Relaxed structures from a DFT study of an N vacancy near the interface of Si4O5N2 on Si(001)

They can include metastable forms and reference structures, such as a clean host or a free molecule. Learned potentials proposed many of the starting structures, and made any amorphous part.

A periodic cell (H6N21O54Si154, charge +1), relaxed in HSE06:
235
Lattice="11.5491 0 0 0 11.5491 0 -0.5436 -0.5228 28.8671" pbc="T T T"
O 10.84 7.341 0.135
O 3.169 11.234 0.244
O 0.311 11.328 0.311
Si 4.813 11.21 0.536
Si 10.226 11.412 0.532
Si 9.285 3.811 0.563
O 5.077 6.035 0.574
Si 4.483 7.542 0.618
Si 2.183 3.557 0.661
Si 5.165 3.314 0.852
Si 9.422 7.443 1.033
Si 2.203 7.575 1.065
Si 1.759 11.322 1.121
O 5.545 8.107 1.715
Si 9.518 1.779 1.836
Si 5.423 5.276 2.035
Si 9.49 9.576 1.986
Si 5.417 1.427 2.072
Si 1.756 5.503 2.05
Si 1.805 1.809 2.217
Si 9.35 5.491 2.225
Si 5.477 9.67 2.229
Si 1.753 9.417 2.41
Si 7.518 1.7 3.244
Si 11.325 1.847 3.415
Si 11.366 5.538 3.443
Si 7.354 5.605 3.409
Si 7.545 9.651 3.385
Si 3.616 5.562 3.517
Si 11.279 9.445 3.539
Si 3.666 1.705 3.614
Si 3.657 9.556 3.722
Si 7.452 3.637 4.717
Si 7.46 7.606 4.702
Si 7.542 -0.07 4.816
Si 11.318 7.482 4.823
Si 11.331 11.442 4.793
Si 3.678 3.671 4.905
Si 11.349 3.684 4.87
Si 3.669 7.512 4.877
Si 3.621 11.435 5.043
Si 9.371 7.526 6.14
Si 9.442 -0.11 6.191
Si 1.727 3.672 6.233
Si 5.616 3.663 6.215
Si 9.376 3.687 6.155
Si 1.707 7.529 6.189
Si 5.612 7.549 6.188
Si 1.647 11.425 6.249
Si 5.63 11.421 6.226
Si 9.392 5.617 7.536
Si 1.691 9.47 7.536
Si 9.423 9.474 7.509
Si 1.71 1.771 7.61
Si 5.607 1.762 7.598
Si 9.428 1.787 7.571
Si 1.729 5.619 7.575
Si 5.627 5.618 7.552
Si 5.6 9.477 7.554
Si 3.664 1.749 8.925
Si 7.519 1.755 8.949
Si 3.681 5.628 8.917
Si 11.336 5.625 8.919
Si 3.634 9.492 8.872
Si 7.522 9.487 8.912
Si 11.341 9.483 8.902
Si 11.348 1.775 8.954
Si 7.514 5.623 8.951
Si -0.181 -0.164 10.312
Si 3.654 -0.172 10.287
Si 7.517 -0.164 10.324
Si -0.181 3.692 10.292
Si 3.678 3.674 10.263
Si 7.514 3.678 10.281
Si -0.181 7.582 10.267
Si 3.653 7.594 10.253
Si 7.525 7.579 10.279
Si 9.435 3.644 11.62
Si 1.767 3.658 11.638
Si 5.593 3.681 11.633
Si 9.46 7.607 11.625
Si 5.579 7.66 11.607
Si 1.76 -0.173 11.689
Si 5.562 -0.163 11.667
Si 9.453 -0.157 11.685
Si 1.742 7.56 11.653
Si 9.486 5.618 12.842
Si 5.541 5.695 12.844
Si 5.568 1.755 13.023
Si 1.762 5.591 12.962
Si 1.754 1.754 13.062
Si 9.45 1.76 13.058
Si 1.807 9.461 13.083
Si 5.621 9.519 13.114
Si 9.454 9.492 13.076
Si 7.519 5.778 14.039
Si -0.205 5.451 14.248
Si 3.705 5.673 14.308
Si -0.173 1.713 14.441
Si 7.49 1.724 14.386
Si 3.683 1.808 14.445
Si -0.146 9.424 14.405
Si 3.722 9.454 14.53
Si 7.566 9.62 14.518
Si 7.346 3.864 15.284
Si -0.106 7.37 15.539
Si 7.545 7.542 15.596
Si 3.63 3.811 15.745
Si -0.162 -0.229 15.816
Si 3.755 -0.108 15.827
Si -0.247 3.625 15.823
Si 3.759 7.467 15.875
Si 7.645 -0.019 16.059
Si 9.09 3.865 16.742
Si 5.644 4.446 16.799
Si 9.505 7.078 16.78
Si 1.712 6.886 16.932
Si 1.771 0.174 17.038
H 1.755 1.674 17.049
Si 1.718 4.38 17.049
Si 5.806 6.795 16.967
Si 5.609 -0.049 17.317
N 9.312 5.426 17.43
Si 9.71 -0.04 17.489
O 8.332 2.75 17.761
O 1.431 7.845 18.25
O 5.406 10.117 18.242
O 6.069 3.943 18.34
N 5.688 1.34 18.427
N 9.79 7.631 18.425
O 1.977 3.716 18.537
O 6.319 6.972 18.532
O 9.507 10.229 18.47
O 10.271 1.096 18.569
Si 6.936 2.596 18.593
Si 9.733 6.008 18.955
Si 1.885 -0.055 19.378
Si 9.433 8.939 19.431
O 11.16 5.451 19.48
N 3.601 -0.1 19.633
O 3.468 8.672 19.603
Si 4.473 9.948 19.581
Si 1.862 8.375 19.705
Si 4.579 1.328 19.78
Si 7.182 7.07 19.897
N 1.088 1.487 19.961
Si 1.956 3.043 20.009
N 7.848 8.67 20.043
Si 10.915 1.308 20.057
O 7.449 2.325 20.097
N 1.243 9.988 20.103
N 8.528 5.93 20.154
N 3.526 2.546 20.534
O 1.411 7.099 20.695
O 7.597 -0.285 20.841
Si 0.503 5.702 20.811
O 10.417 9.031 20.774
O 5.461 9.71 20.848
O 10.188 2.485 20.914
O 10.684 -0.005 20.967
O 1.376 4.301 20.968
H 6.215 6.847 20.979
Si 7.065 9.761 21.079
Si 7.079 1.211 21.23
Si -0.049 10.181 21.223
N 5.403 1.192 21.336
Si 9.096 5.637 21.732
Si 3.917 1.672 22.044
N 10.818 5.881 22.042
H 2.951 0.575 22.087
Si 9.306 2.652 22.281
O 8.727 4.163 22.278
O 8.012 1.685 22.462
O 8.236 6.695 22.63
O 7.403 9.287 22.627
O 0.55 10.313 22.75
Si 7.378 7.843 23.325
O 5.836 7.374 23.461
O 3.976 2.166 23.602
O 10.226 2.357 23.57
H 1.51 5.122 23.718
Si 11.005 6.236 23.709
O 10.711 7.853 23.969
H 6.941 4.548 24.201
Si 1.051 10.894 24.197
O 2.485 0.103 24.303
O 3.27 7.997 24.305
N 0.891 5.596 24.36
O 9.736 5.579 24.538
Si 4.753 7.44 24.66
O 0.006 0.435 24.765
Si 3.567 1.175 24.858
Si 10.488 1.626 24.98
N 8.11 7.864 24.983
N 7.069 4.969 25.111
Si 9.876 8.433 25.223
O 1.231 9.578 25.151
O 4.592 5.95 25.302
O 4.869 0.341 25.358
Si 8.415 5.927 25.378
O 9.698 10.001 25.424
O 9.152 0.968 25.638
Si 2.381 8.529 25.61
N 5.389 8.535 25.809
O 10.989 2.776 25.986
Si 1.337 5.648 26.029
O 3 2.062 26.083
Si 7.011 8.866 26.126
N 7.184 10.569 26.074
Si 5.7 5.116 26.163
Si 8.808 -0.465 26.287
O 1.753 7.196 26.303
O 2.48 4.583 26.463
Si 5.788 -0.083 26.634
O 10.547 7.825 26.551
N 5.087 3.662 26.801
Si 3.374 3.345 27.033
N -0.032 5.27 27.012
N 8.774 5.99 27.011
Si 4.212 9.037 27.003
O 6.349 1.244 27.367
Si -0.398 3.61 27.353
O 6.219 6.047 27.392
Si 10.363 6.457 27.431
O 7.47 8.33 27.575
N 4.849 10.493 27.731
O 9.14 11.02 27.863
Si 6.038 2.737 27.961
Si 7.559 6.733 27.994
O 4.14 7.892 28.141
O 0.741 2.851 28.182
O 9.902 3.577 28.344
O 7.441 3.381 28.43
H 1.122 7.29 28.583
N 3.176 3.003 28.732

A periodic cell (H6N21O54Si154, net moment 1 μB), relaxed in HSE06:
235
Lattice="11.5491 0 0 0 11.5491 0 -0.5436 -0.5228 28.8671" pbc="T T T"
O 10.969 7.379 0.123
O 0.378 11.345 0.321
O 3.273 11.29 0.321
Si 10.287 11.415 0.54
Si 9.3 3.826 0.599
O 5.132 6.031 0.583
Si 4.556 7.542 0.644
Si 4.918 11.234 0.59
Si 2.208 3.55 0.651
Si 5.198 3.287 0.82
Si 9.529 7.462 0.975
Si 2.269 7.583 1.054
Si 1.829 11.34 1.135
Si 9.573 1.785 1.847
O 5.575 8.083 1.796
Si 5.467 5.249 2.024
Si 1.8 5.511 2.035
Si 9.557 9.573 1.984
Si 5.478 1.447 2.113
Si 1.846 1.822 2.236
Si 9.381 5.534 2.219
Si 5.534 9.663 2.264
Si 1.809 9.42 2.405
Si 7.575 1.717 3.262
Si 11.367 1.857 3.43
Si 11.402 5.549 3.431
Si 7.389 5.622 3.407
Si 7.608 9.651 3.389
Si 3.654 5.559 3.509
Si 11.334 9.453 3.54
Si 3.706 1.716 3.629
Si 3.697 9.563 3.735
Si 7.493 3.657 4.722
Si 7.489 7.615 4.709
Si 7.58 -0.066 4.819
Si 11.352 7.489 4.82
Si 11.366 11.448 4.798
Si 3.705 3.682 4.913
Si 11.379 3.703 4.87
Si 3.698 7.512 4.874
Si 3.648 11.443 5.053
Si 9.4 7.532 6.138
Si 9.473 -0.103 6.196
Si 1.751 3.685 6.238
Si 5.647 3.677 6.214
Si 9.407 3.702 6.16
Si 1.735 7.533 6.188
Si 5.636 7.559 6.19
Si 5.66 11.428 6.226
Si 1.673 11.434 6.258
Si 9.411 5.63 7.541
Si 1.707 9.474 7.537
Si 9.44 9.48 7.51
Si 1.724 1.783 7.613
Si 5.626 1.771 7.593
Si 9.447 1.797 7.571
Si 1.745 5.63 7.58
Si 5.644 5.629 7.554
Si 5.614 9.485 7.557
Si 3.679 1.759 8.921
Si 7.533 1.764 8.947
Si 3.695 5.639 8.919
Si 11.349 5.637 8.923
Si 3.645 9.5 8.874
Si 7.535 9.494 8.912
Si 11.353 9.49 8.902
Si 11.361 1.785 8.955
Si 7.528 5.635 8.952
Si -0.18 -0.155 10.31
Si 3.654 -0.162 10.285
Si 7.519 -0.155 10.322
Si -0.179 3.702 10.29
Si 3.68 3.683 10.26
Si 7.516 3.687 10.277
Si -0.18 7.593 10.271
Si 3.655 7.603 10.257
Si 7.526 7.588 10.283
Si 1.765 3.668 11.632
Si 5.592 3.69 11.628
Si 9.433 3.652 11.614
Si 9.458 7.616 11.63
Si 5.577 7.669 11.611
Si 1.756 -0.162 11.687
Si 5.559 -0.154 11.664
Si 9.452 -0.147 11.683
Si 1.739 7.569 11.655
Si 9.477 5.622 12.839
Si 5.529 5.701 12.843
Si 5.554 1.766 13.017
Si 1.749 5.597 12.96
Si 1.736 1.767 13.056
Si 9.437 1.772 13.053
Si 1.793 9.472 13.082
Si 5.607 9.532 13.114
Si 9.44 9.504 13.077
Si 7.508 5.782 14.033
Si -0.219 5.446 14.248
Si 3.688 5.683 14.305
Si -0.192 1.724 14.44
Si 7.473 1.736 14.378
Si 3.662 1.823 14.434
Si -0.163 9.432 14.405
Si 3.703 9.468 14.529
Si 7.547 9.639 14.518
Si 7.321 3.871 15.282
Si -0.133 7.369 15.527
Si 7.52 7.553 15.578
Si 3.599 3.82 15.74
Si -0.203 -0.217 15.811
Si 3.714 -0.087 15.816
Si -0.276 3.626 15.838
Si 3.731 7.477 15.87
Si 7.604 0.005 16.06
Si 9.05 3.868 16.756
Si 5.611 4.458 16.788
Si 9.472 7.083 16.765
Si 5.781 6.807 16.948
Si 1.681 6.885 16.924
Si 1.727 0.195 17.025
H 1.711 1.694 17.025
Si 1.696 4.375 17.069
Si 5.556 -0.014 17.313
N 9.277 5.435 17.419
Si 9.662 -0.019 17.485
O 8.274 2.769 17.781
O 1.375 7.856 18.221
O 5.348 10.135 18.201
O 6.014 3.964 18.334
N 5.622 1.363 18.438
N 9.746 7.649 18.397
O 9.458 10.242 18.448
O 6.298 6.982 18.501
O 10.208 1.117 18.568
Si 6.872 2.615 18.608
O 1.977 3.704 18.551
Si 9.691 6.029 18.947
Si 1.822 -0.041 19.363
Si 9.37 8.949 19.408
O 11.123 5.471 19.459
O 3.415 8.684 19.549
Si 4.416 9.962 19.541
N 3.539 -0.09 19.598
Si 1.813 8.386 19.677
Si 4.513 1.332 19.803
Si 7.139 7.085 19.888
N 1.016 1.494 19.955
Si 1.897 3.042 20.035
N 7.786 8.695 20.014
Si 10.844 1.314 20.067
O 7.358 2.34 20.116
N 8.495 5.963 20.14
N 1.184 9.995 20.063
N 3.438 2.501 20.602
O 1.379 7.112 20.665
O 10.367 9.021 20.737
O 7.542 -0.272 20.838
Si 0.448 5.73 20.804
O 5.399 9.733 20.799
O 10.616 -0.018 20.945
O 10.12 2.477 20.941
H 6.139 6.855 20.932
O 1.311 4.316 20.959
Si 6.998 9.77 21.071
Si 7.007 1.211 21.248
Si -0.109 10.17 21.188
N 5.329 1.156 21.355
Si 9.044 5.705 21.747
N 10.782 5.955 22.031
H 2.872 0.413 22.062
Si 3.816 1.538 22.082
O 8.655 4.214 22.23
Si 9.212 2.707 22.288
O 7.931 1.718 22.468
O 8.109 6.742 22.561
O 7.277 9.289 22.603
O 0.514 10.298 22.7
O 5.623 7.414 23.341
Si 7.2 7.836 23.311
O 10.067 2.498 23.626
O 3.829 1.919 23.666
H 1.561 5.191 23.659
Si 11.039 6.301 23.71
O 10.994 7.912 24.013
Si 0.844 10.863 24.214
N 0.892 5.53 24.337
O 3.182 7.899 24.322
H 7.207 4.38 24.358
O 9.721 5.712 24.448
O 2.399 -0.215 24.471
O 0.034 0.662 24.564
Si 4.708 7.441 24.675
Si 3.526 0.892 24.931
N 7.782 7.771 24.917
Si 10.418 1.695 24.972
N 7.225 4.939 25.199
O 4.902 0.138 25.341
Si 8.429 6.163 25.311
Si -0.321 8.901 25.307
O 4.7 5.956 25.354
O 9.196 0.862 25.623
Si 2.15 8.21 25.565
O 9.917 9.876 25.586
N 5.309 8.599 25.801
O 10.908 2.78 26.045
Si 1.392 5.435 25.988
Si 6.994 8.814 26.045
N 7.277 10.514 26.031
O 3.108 1.79 26.207
Si 5.821 5.093 26.173
O 2.442 4.25 26.288
Si 8.92 10.957 26.286
O 2.112 6.82 26.404
Si 5.901 -0.136 26.611
O -0.4 7.928 26.65
O 2.822 9.305 26.557
N 5.13 3.632 26.78
N 8.953 6.296 26.914
Si 3.437 3.19 26.993
N 0.023 5.243 27.006
Si 4.334 9.089 27.119
O 6.423 1.243 27.272
Si -0.416 3.627 27.39
O 6.379 5.964 27.439
Si 10.559 6.591 27.386
O 7.366 8.371 27.567
N 5.002 10.518 27.821
Si 6.084 2.699 27.922
Si 7.674 6.81 27.941
O 9.171 11.011 27.894
O 0.699 2.824 28.227
O 4.286 7.904 28.201
O 9.901 3.678 28.398
O 7.462 3.332 28.469
H 1.222 7.31 28.565
N 3.197 2.973 28.718

A periodic cell (H6N21O54Si154, charge -1), relaxed in HSE06:
235
Lattice="11.5491 0 0 0 11.5491 0 -0.5436 -0.5228 28.8671" pbc="T T T"
O 10.966 7.326 0.139
O 0.378 11.338 0.333
O 3.281 11.287 0.333
Si 10.286 11.409 0.534
Si 2.216 3.534 0.644
Si 9.3 3.806 0.605
O 5.137 6.019 0.593
Si 4.561 7.53 0.647
Si 4.929 11.215 0.573
Si 5.206 3.27 0.811
Si 9.527 7.435 0.97
Si 2.267 7.577 1.034
Si 1.833 11.33 1.134
O 5.537 8.055 1.848
Si 9.574 1.77 1.857
Si 5.468 5.231 2.026
Si 1.8 5.505 2.022
Si 9.559 9.555 1.97
Si 5.483 1.429 2.109
Si 1.851 1.813 2.237
Si 9.374 5.517 2.225
Si 5.529 9.651 2.264
Si 1.814 9.407 2.4
Si 7.574 1.707 3.263
Si 11.37 1.85 3.431
Si 11.403 5.541 3.424
Si 7.385 5.609 3.412
Si 7.611 9.639 3.379
Si 3.65 5.551 3.503
Si 11.334 9.445 3.53
Si 3.712 1.708 3.626
Si 3.695 9.564 3.738
Si 7.492 3.646 4.724
Si 7.488 7.608 4.705
Si 7.578 -0.079 4.814
Si 11.353 7.482 4.812
Si 11.366 11.439 4.794
Si 3.703 3.676 4.909
Si 11.382 3.698 4.869
Si 3.698 7.508 4.869
Si 3.645 11.441 5.056
Si 9.401 7.526 6.133
Si 9.472 -0.111 6.191
Si 1.752 3.68 6.237
Si 5.644 3.671 6.213
Si 9.408 3.696 6.158
Si 1.734 7.529 6.183
Si 5.634 7.554 6.186
Si 5.659 11.42 6.223
Si 1.67 11.429 6.257
Si 9.411 5.626 7.537
Si 1.706 9.469 7.534
Si 9.439 9.474 7.506
Si 1.722 1.778 7.612
Si 5.624 1.765 7.59
Si 9.447 1.79 7.567
Si 1.745 5.627 7.576
Si 5.643 5.625 7.551
Si 5.612 9.479 7.555
Si 3.677 1.754 8.918
Si 7.532 1.76 8.942
Si 3.694 5.637 8.916
Si 7.527 5.633 8.947
Si 11.349 5.634 8.919
Si 3.643 9.497 8.872
Si 7.535 9.49 8.909
Si 11.352 9.487 8.9
Si 11.359 1.781 8.953
Si -0.182 -0.158 10.308
Si 3.652 -0.164 10.283
Si 7.518 -0.158 10.319
Si -0.181 3.7 10.287
Si 3.678 3.68 10.255
Si 7.515 3.685 10.271
Si -0.182 7.59 10.268
Si 3.652 7.601 10.255
Si 7.525 7.585 10.28
Si 1.764 3.667 11.629
Si 5.59 3.69 11.622
Si 9.43 3.652 11.61
Si 9.456 7.616 11.627
Si 5.575 7.669 11.608
Si 1.754 -0.163 11.685
Si 5.558 -0.154 11.66
Si 9.449 -0.148 11.681
Si 1.737 7.569 11.653
Si 9.474 5.621 12.835
Si 5.527 5.7 12.836
Si 5.553 1.768 13.012
Si 9.433 1.772 13.05
Si 1.746 5.596 12.957
Si 1.734 1.768 13.054
Si 1.79 9.472 13.081
Si 5.605 9.532 13.112
Si 9.437 9.504 13.076
Si 7.504 5.785 14.027
Si -0.222 5.445 14.244
Si 3.687 5.683 14.3
Si -0.197 1.725 14.437
Si 7.47 1.741 14.375
Si 3.662 1.823 14.429
Si -0.166 9.434 14.404
Si 3.7 9.469 14.527
Si 7.543 9.644 14.517
Si 7.319 3.877 15.279
Si -0.136 7.368 15.522
Si 7.517 7.555 15.571
Si 3.597 3.821 15.735
Si -0.207 -0.214 15.809
Si 3.71 -0.085 15.811
Si -0.28 3.628 15.836
Si 3.731 7.476 15.867
Si 7.598 0.014 16.058
Si 9.046 3.877 16.756
Si 5.607 4.463 16.785
Si 9.468 7.088 16.761
Si 5.783 6.811 16.95
Si 1.679 6.88 16.918
Si 1.723 0.208 17.018
H 1.707 1.707 16.991
Si 1.694 4.372 17.067
Si 5.547 -0.008 17.314
N 9.277 5.443 17.416
Si 9.656 -0.005 17.483
O 8.261 2.777 17.768
O 1.376 7.852 18.207
O 5.343 10.14 18.195
O 6.007 3.969 18.329
N 5.606 1.371 18.429
N 9.739 7.664 18.383
O 9.44 10.253 18.434
O 10.2 1.144 18.548
O 1.98 3.697 18.541
O 6.306 6.987 18.496
Si 6.861 2.616 18.603
Si 9.692 6.046 18.947
Si 1.813 -0.035 19.356
Si 9.365 8.962 19.405
O 11.125 5.49 19.452
O 3.41 8.689 19.534
Si 4.41 9.967 19.54
N 3.532 -0.085 19.587
Si 1.806 8.394 19.665
Si 4.501 1.339 19.805
N 1.004 1.499 19.944
Si 7.143 7.094 19.892
Si 1.89 3.045 20.035
N 7.781 8.706 20.01
N 1.169 10 20.018
Si 10.83 1.323 20.062
O 7.356 2.333 20.102
N 8.502 5.982 20.137
N 3.43 2.505 20.602
O 1.382 7.119 20.653
O 10.372 9.021 20.716
O 7.534 -0.27 20.843
Si 0.442 5.741 20.809
O 5.393 9.737 20.794
O 10.578 -0.03 20.883
O 1.305 4.324 20.941
H 6.133 6.859 20.925
O 10.115 2.477 20.955
Si 6.993 9.771 21.082
Si 7 1.213 21.246
Si -0.11 10.184 21.173
N 5.322 1.161 21.345
Si 9.057 5.726 21.751
N 10.789 5.973 22.035
H 2.869 0.417 22.058
Si 3.814 1.538 22.094
O 8.634 4.234 22.193
Si 9.194 2.731 22.295
O 7.915 1.735 22.462
O 8.107 6.761 22.545
O 7.266 9.288 22.609
O 0.55 10.367 22.63
Si 7.199 7.833 23.328
O 5.625 7.409 23.351
O 3.855 1.908 23.674
O 9.993 2.574 23.664
H 1.694 5.556 23.73
Si 11.052 6.362 23.728
O 10.974 7.962 23.978
Si 0.785 10.874 24.22
H 7.215 4.371 24.348
O 0.057 0.773 24.428
N 0.907 5.59 24.369
O 9.738 5.718 24.439
O 3.181 7.847 24.362
O 2.383 -0.201 24.462
Si 4.702 7.423 24.69
Si 3.523 0.857 24.929
N 7.793 7.748 24.923
Si 10.416 1.703 24.951
N 7.247 4.913 25.2
O 4.914 0.109 25.331
O 4.725 5.922 25.343
Si 8.448 6.145 25.314
Si -0.148 8.912 25.301
O 9.226 0.82 25.597
Si 2.088 8.158 25.602
O 9.966 9.822 25.674
N 5.333 8.571 25.813
Si 1.408 5.433 26.023
N 7.303 10.492 26.036
O 10.886 2.758 26.067
Si 7.018 8.795 26.055
O 3.14 1.752 26.224
Si 5.837 5.07 26.167
O 2.424 4.196 26.279
Si 8.968 10.914 26.281
O 2.2 6.755 26.482
Si 5.919 -0.161 26.596
O 2.842 9.256 26.585
O -0.437 7.888 26.662
N 5.138 3.612 26.779
N 8.951 6.236 26.927
Si 3.443 3.166 26.981
N 0.03 5.213 27.026
Si 4.345 9.065 27.116
O 6.43 1.224 27.264
Si -0.412 3.605 27.398
O 6.377 5.934 27.447
Si 10.56 6.572 27.384
O 7.387 8.342 27.576
N 5.018 10.504 27.819
O 9.155 -0.498 27.91
Si 6.092 2.676 27.909
Si 7.677 6.776 27.935
O 0.7 2.787 28.237
O 4.355 7.91 28.242
O 9.92 3.653 28.433
O 7.468 3.307 28.472
H 1.199 7.329 28.561
N 3.205 2.96 28.718
